Relaxed structures from a DFT study of one Na atom on free-standing graphene with a six-atom hole (one ring) whose 6 rim atoms are replaced by N

They can include metastable forms and reference structures, such as a clean host or a free molecule. Learned potentials proposed many of the starting structures, and made any amorphous part.

A slab (C60N6Na), relaxed in r2SCAN+rVV10:
67
Lattice="14.7285 0 0 -7.3642 12.7552 0 0 0 14" pbc="T T F"
Na -0.002 0 7
C 3.612 0.739 6.999
C 6.125 0.707 7.001
C 8.602 0.707 7.004
C 11.113 0.737 7.004
N 2.445 1.416 6.998
C 4.88 1.411 7
C 7.361 1.413 7.003
C 9.841 1.41 7.005
N 12.277 1.415 7.003
N 0.002 2.826 6.999
C 2.447 2.765 6.998
C 4.895 2.828 7
C 7.363 2.833 7.003
C 9.832 2.826 7.004
C 12.282 2.762 7.002
C -1.168 3.499 6.999
C 1.169 3.503 6.997
C 3.66 3.526 6.998
C 6.129 3.542 7.001
C 8.592 3.542 7.003
C 11.064 3.527 7.002
C -1.22 4.933 6.997
C 1.222 4.934 6.996
C 3.675 4.953 6.997
C 6.135 4.961 6.999
C 8.591 4.961 7
C 11.052 4.951 6.999
C -2.453 5.659 6.997
C 0 5.654 6.996
C 2.45 5.66 6.996
C 4.902 5.673 6.997
C 7.361 5.675 6.999
C 9.82 5.673 6.999
C -2.459 7.083 6.996
C 0.001 7.081 6.995
C 2.46 7.083 6.996
C 4.911 7.096 6.997
C 7.362 7.102 6.998
C 9.814 7.096 6.997
C -3.691 7.804 6.996
C -1.23 7.794 6.995
C 1.226 7.795 6.996
C 3.687 7.803 6.997
C 6.14 7.822 6.998
C 8.582 7.822 6.997
C -3.702 9.229 6.996
C -1.231 9.214 6.996
C 1.232 9.213 6.998
C 3.702 9.229 6.999
C 6.192 9.253 6.998
C 8.53 9.257 6.997
C -2.471 9.929 6.996
C -0.001 9.923 6.998
C 2.467 9.928 7
N 7.36 9.929 6.998
C -4.921 9.994 6.996
C 4.914 9.991 7
N -4.916 11.341 6.997
C -2.48 11.346 6.998
C 0 11.342 7.001
C 2.481 11.345 7.002
N 4.917 11.34 7.002
C -3.751 12.019 6.998
C -1.241 12.049 7
C 1.236 12.049 7.003
C 3.749 12.017 7.003
